Relaxed structures from a DFT study of pyridine adsorbed on bare Al(111)

They can include metastable forms and reference structures, such as a clean host or a free molecule. Learned potentials proposed many of the starting structures, and made any amorphous part.

The free adsorbate (C5H5N), relaxed in r2SCAN+rVV10:
11
C5H5N
C 0 1.174 0.196
C -1.189 0.489 -0.011
C -1.134 -0.881 -0.235
N 0 -1.581 -0.264
C 1.135 -0.909 -0.063
C 1.189 0.459 0.17
H 0 2.242 0.374
H -2.142 1.003 0
H -2.047 -1.446 -0.401
H 2.047 -1.497 -0.091
H 2.142 0.949 0.326

A slab (Al64C5H5N), relaxed in r2SCAN+rVV10 with the first 32 atoms held:
75
Lattice="11.281 0 0 -5.6405 9.7697 0 0 0 28" pbc="T T F"
Al 0 1.628 5
Al 2.82 1.628 5
Al 5.641 1.628 5
Al 8.461 1.628 5
Al -1.41 4.071 5
Al 1.41 4.071 5
Al 4.23 4.071 5
Al 7.051 4.071 5
Al -2.82 6.513 5
Al 0 6.513 5
Al 2.82 6.513 5
Al 5.641 6.513 5
Al -4.23 8.956 5
Al -1.41 8.956 5
Al 1.41 8.956 5
Al 4.23 8.956 5
Al 1.41 0.814 7.303
Al 4.23 0.814 7.303
Al 7.051 0.814 7.303
Al 9.871 0.814 7.303
Al 0 3.257 7.303
Al 2.82 3.257 7.303
Al 5.641 3.257 7.303
Al 8.461 3.257 7.303
Al -1.41 5.699 7.303
Al 1.41 5.699 7.303
Al 4.23 5.699 7.303
Al 7.051 5.699 7.303
Al -2.82 8.141 7.303
Al 0 8.141 7.303
Al 2.82 8.141 7.303
Al 5.641 8.141 7.303
Al 2.803 0.006 9.618
Al 5.627 0.013 9.612
Al 8.456 0.002 9.62
Al 11.278 0.002 9.629
Al 1.398 2.443 9.618
Al 9.867 2.446 9.62
Al 4.211 2.451 9.625
Al 7.035 2.451 9.618
Al -0.008 4.915 9.627
Al 2.816 4.887 9.616
Al 5.623 4.897 9.625
Al 8.442 4.89 9.612
Al -1.401 7.322 9.62
Al 1.38 7.319 9.626
Al 4.224 7.337 9.618
Al 7.037 7.339 9.618
Al 8.448 1.636 11.941
Al -1.429 4.077 11.92
Al 1.395 4.072 11.906
Al -2.835 6.51 11.903
Al 2.812 6.526 11.906
Al -1.415 8.97 11.902
Al 1.395 8.968 11.92
Al -0.008 1.627 11.955
Al 2.806 1.634 11.957
Al 5.623 1.644 11.95
Al 4.216 4.079 11.959
Al 7.028 4.078 11.95
Al 5.628 6.522 11.957
Al -4.237 8.959 11.962
Al 4.227 8.962 11.955
Al -0.006 6.516 12.306
N -0.001 6.515 14.382
H 1.785 5.486 14.486
H -1.79 7.545 14.475
C 0.998 5.942 15.077
C -1.003 7.094 15.07
C 1.03 5.928 16.459
C -1.039 7.119 16.452
H -1.87 7.599 16.95
H 1.86 5.452 16.963
C -0.005 6.527 17.165
H -0.006 6.531 18.248

A slab (Al64C5H5N), relaxed in r2SCAN+rVV10 with the first 32 atoms held:
75
Lattice="11.281 0 0 -5.6405 9.7697 0 0 0 28" pbc="T T F"
Al 0 1.628 5
Al 2.82 1.628 5
Al 5.641 1.628 5
Al 8.461 1.628 5
Al -1.41 4.071 5
Al 1.41 4.071 5
Al 4.23 4.071 5
Al 7.051 4.071 5
Al -2.82 6.513 5
Al 0 6.513 5
Al 2.82 6.513 5
Al 5.641 6.513 5
Al -4.23 8.956 5
Al -1.41 8.956 5
Al 1.41 8.956 5
Al 4.23 8.956 5
Al 1.41 0.814 7.303
Al 4.23 0.814 7.303
Al 7.051 0.814 7.303
Al 9.871 0.814 7.303
Al 0 3.257 7.303
Al 2.82 3.257 7.303
Al 5.641 3.257 7.303
Al 8.461 3.257 7.303
Al -1.41 5.699 7.303
Al 1.41 5.699 7.303
Al 4.23 5.699 7.303
Al 7.051 5.699 7.303
Al -2.82 8.141 7.303
Al 0 8.141 7.303
Al 2.82 8.141 7.303
Al 5.641 8.141 7.303
Al 2.81 0.005 9.626
Al 5.624 0.009 9.623
Al 8.445 0.009 9.621
Al 11.278 0 9.613
Al 4.224 2.442 9.622
Al 1.408 2.473 9.626
Al 7.035 2.454 9.625
Al 9.85 2.454 9.61
Al 0.008 4.884 9.634
Al 2.79 4.873 9.618
Al 5.631 4.893 9.62
Al 8.445 4.899 9.62
Al -1.428 7.332 9.626
Al 1.386 7.341 9.614
Al 4.224 7.33 9.614
Al 7.045 7.329 9.631
Al -0.016 1.633 11.884
Al 2.807 1.633 11.943
Al -1.433 4.083 11.911
Al 4.214 4.07 11.911
Al -0.022 6.527 11.943
Al 2.789 6.526 11.885
Al 4.214 8.961 11.94
Al 5.629 1.634 11.953
Al 8.441 1.641 11.956
Al 7.032 4.081 11.957
Al -2.845 6.523 11.961
Al 5.622 6.514 11.958
Al -4.244 8.956 11.956
Al -1.428 8.964 11.957
Al 1.388 8.971 11.953
Al 1.387 4.074 12.311
N 1.387 4.065 14.385
H -0.353 2.96 14.486
H 3.13 5.171 14.482
C 0.418 3.441 15.079
C 2.364 4.682 15.075
C 0.393 3.41 16.461
C 2.404 4.697 16.457
H -0.411 2.89 16.963
H 3.213 5.211 16.957
C 1.402 4.049 17.168
H 1.408 4.042 18.251

A slab (Al64C5H5N), relaxed in r2SCAN+rVV10 with the first 32 atoms held:
75
Lattice="11.281 0 0 -5.6405 9.7697 0 0 0 28" pbc="T T F"
Al 0 1.628 5
Al 2.82 1.628 5
Al 5.641 1.628 5
Al 8.461 1.628 5
Al -1.41 4.071 5
Al 1.41 4.071 5
Al 4.23 4.071 5
Al 7.051 4.071 5
Al -2.82 6.513 5
Al 0 6.513 5
Al 2.82 6.513 5
Al 5.641 6.513 5
Al -4.23 8.956 5
Al -1.41 8.956 5
Al 1.41 8.956 5
Al 4.23 8.956 5
Al 1.41 0.814 7.303
Al 4.23 0.814 7.303
Al 7.051 0.814 7.303
Al 9.871 0.814 7.303
Al 0 3.257 7.303
Al 2.82 3.257 7.303
Al 5.641 3.257 7.303
Al 8.461 3.257 7.303
Al -1.41 5.699 7.303
Al 1.41 5.699 7.303
Al 4.23 5.699 7.303
Al 7.051 5.699 7.303
Al -2.82 8.141 7.303
Al 0 8.141 7.303
Al 2.82 8.141 7.303
Al 5.641 8.141 7.303
Al 2.808 0.001 9.618
Al 5.621 0.009 9.625
Al 8.445 0.009 9.618
Al 11.277 0.003 9.62
Al 4.226 2.445 9.615
Al 9.852 2.448 9.612
Al 1.402 2.473 9.626
Al 7.033 2.455 9.625
Al 0.009 4.88 9.62
Al 2.79 4.877 9.627
Al 5.634 4.895 9.619
Al 8.447 4.897 9.618
Al -1.427 7.333 9.618
Al 1.396 7.34 9.612
Al 4.225 7.329 9.62
Al 7.047 7.329 9.629
Al -0.019 1.635 11.919
Al 2.804 1.629 11.905
Al -1.426 4.068 11.902
Al 4.221 4.083 11.907
Al -0.006 6.528 11.903
Al 2.805 6.526 11.92
Al 4.217 8.963 11.941
Al 5.625 1.637 11.959
Al 8.438 1.636 11.95
Al 7.038 4.08 11.957
Al -2.828 6.517 11.962
Al 5.637 6.52 11.955
Al -4.238 8.955 11.955
Al -1.425 8.962 11.957
Al 1.392 8.971 11.951
Al 1.403 4.075 12.306
N 1.402 4.067 14.381
H 3.184 3.031 14.488
H -0.383 5.104 14.473
C 2.394 3.483 15.078
C 0.398 4.643 15.069
C 2.416 3.455 16.46
C 0.353 4.654 16.45
H -0.48 5.133 16.947
H 3.241 2.969 16.965
C 1.379 4.049 17.165
H 1.369 4.042 18.248

A slab (Al64C5H5N), relaxed in rev-vdW-DF2 with the first 32 atoms held:
75
Lattice="11.4311 0 0 -5.7155 9.8996 0 0 0 28.3724" pbc="T T F"
Al 0 1.65 5.066
Al 2.857 1.65 5.066
Al 5.716 1.65 5.066
Al 8.573 1.65 5.066
Al -1.429 4.125 5.066
Al 1.429 4.125 5.066
Al 4.286 4.125 5.066
Al 7.145 4.125 5.066
Al -2.857 6.6 5.066
Al 0 6.6 5.066
Al 2.857 6.6 5.066
Al 5.716 6.6 5.066
Al -4.286 9.075 5.066
Al -1.429 9.075 5.066
Al 1.429 9.075 5.066
Al 4.286 9.075 5.066
Al 1.429 0.825 7.4
Al 4.286 0.825 7.4
Al 7.145 0.825 7.4
Al 10.002 0.825 7.4
Al 0 3.3 7.4
Al 2.858 3.3 7.4
Al 5.716 3.3 7.4
Al 8.573 3.3 7.4
Al -1.429 5.775 7.4
Al 1.429 5.775 7.4
Al 4.286 5.775 7.4
Al 7.145 5.775 7.4
Al -2.857 8.249 7.4
Al 0 8.249 7.4
Al 2.858 8.249 7.4
Al 5.716 8.249 7.4
Al 1.44 2.497 9.747
Al 4.308 2.463 9.742
Al 10.004 2.467 9.743
Al 0.029 4.933 9.739
Al 2.845 4.929 9.749
Al 5.732 4.949 9.747
Al -2.852 4.951 9.749
Al 1.436 7.425 9.746
Al -2.849 9.885 9.746
Al 2.861 9.897 9.749
Al 7.149 2.475 9.756
Al -4.27 7.414 9.762
Al -1.426 7.418 9.75
Al 4.302 7.415 9.752
Al -5.7 9.889 9.752
Al 0.002 9.894 9.756
Al 0.022 1.637 12.085
Al 2.879 1.627 12.061
Al 5.737 1.636 12.13
Al 8.589 1.635 12.121
Al -1.394 4.099 12.066
Al 4.315 4.116 12.065
Al 7.174 4.111 12.129
Al -2.82 6.577 12.138
Al 0.039 6.579 12.071
Al 2.879 6.585 12.09
Al 5.752 6.584 12.129
Al -4.255 9.05 12.129
Al -1.402 9.053 12.13
Al 1.449 9.066 12.122
Al 4.311 9.06 12.117
Al 1.473 4.099 12.486
H 3.289 3.033 14.635
N 1.486 4.063 14.558
H -0.317 5.091 14.672
C 2.49 3.468 15.242
C 0.473 4.619 15.262
C 2.513 3.406 16.628
C 0.43 4.594 16.648
H 3.348 2.912 17.125
H -0.412 5.056 17.163
C 1.466 3.977 17.351
H 1.457 3.942 18.441

A slab (Al64C5H5N), relaxed in vdW-DF2 with the first 32 atoms held:
75
Lattice="11.5698 0 0 -5.7849 10.0198 0 0 0 28.7168" pbc="T T F"
Al 0 1.67 5.128
Al 2.892 1.67 5.128
Al 5.785 1.67 5.128
Al 8.678 1.67 5.128
Al -1.446 4.175 5.128
Al 1.446 4.175 5.128
Al 4.338 4.175 5.128
Al 7.231 4.175 5.128
Al -2.892 6.68 5.128
Al 0 6.68 5.128
Al 2.892 6.68 5.128
Al 5.785 6.68 5.128
Al -4.338 9.185 5.128
Al -1.446 9.185 5.128
Al 1.446 9.185 5.128
Al 4.338 9.185 5.128
Al 1.446 0.835 7.49
Al 4.338 0.835 7.49
Al 7.231 0.835 7.49
Al 10.124 0.835 7.49
Al 0 3.34 7.49
Al 2.892 3.34 7.49
Al 5.785 3.34 7.49
Al 8.678 3.34 7.49
Al -1.446 5.845 7.49
Al 1.446 5.845 7.49
Al 4.338 5.845 7.49
Al 7.231 5.845 7.49
Al -2.892 8.349 7.49
Al 0 8.349 7.49
Al 2.892 8.349 7.49
Al 5.785 8.349 7.49
Al 0.036 4.989 9.839
Al -1.429 2.493 9.869
Al 1.471 2.521 9.857
Al 4.367 2.489 9.882
Al 7.243 2.499 9.879
Al -2.877 5.005 9.865
Al 2.89 4.981 9.857
Al 5.81 4.997 9.87
Al -4.308 7.497 9.881
Al -1.434 7.504 9.866
Al 1.465 7.506 9.87
Al 4.369 7.499 9.874
Al -5.755 10.001 9.874
Al -2.868 10.005 9.87
Al 0.012 10.013 9.879
Al 2.906 10.012 9.873
Al 0.051 1.667 12.247
Al -1.377 4.149 12.218
Al 4.361 4.16 12.249
Al 0.056 6.633 12.222
Al 2.919 6.636 12.248
Al 2.917 1.658 12.252
Al 5.82 1.651 12.297
Al 8.713 1.65 12.282
Al 7.279 4.153 12.289
Al -2.834 6.647 12.286
Al 5.837 6.65 12.289
Al -4.286 9.154 12.289
Al -1.402 9.155 12.288
Al 1.481 9.165 12.282
Al 4.381 9.16 12.282
Al 1.5 4.142 12.85
N 1.472 4.157 14.938
H -0.347 5.17 15.006
H 3.284 3.149 15.106
C 0.436 4.735 15.614
C 2.478 3.599 15.671
C 0.377 4.771 17.001
C 2.479 3.602 17.061
H -0.47 5.243 17.481
H 3.304 3.145 17.59
C 1.413 4.196 17.749
H 1.39 4.211 18.83

The free adsorbate (C5H5N), relaxed in rev-vdW-DF2:
11
C5H5N
C 0 1.178 0.197
C -1.194 0.491 -0.011
C -1.14 -0.885 -0.236
N 0 -1.588 -0.265
C 1.14 -0.914 -0.064
C 1.194 0.461 0.17
H 0 2.254 0.377
H -2.154 1.008 -0.001
H -2.06 -1.453 -0.403
H 2.06 -1.505 -0.091
H 2.154 0.954 0.327

The free adsorbate (C5H5N), relaxed in vdW-DF2:
11
C5H5N
C 0 1.182 0.197
C -1.197 0.493 -0.011
C -1.145 -0.887 -0.237
N 0 -1.594 -0.266
C 1.146 -0.915 -0.064
C 1.197 0.463 0.171
H 0 2.25 0.376
H -2.149 1.007 0
H -2.058 -1.45 -0.402
H 2.058 -1.501 -0.091
H 2.149 0.953 0.327
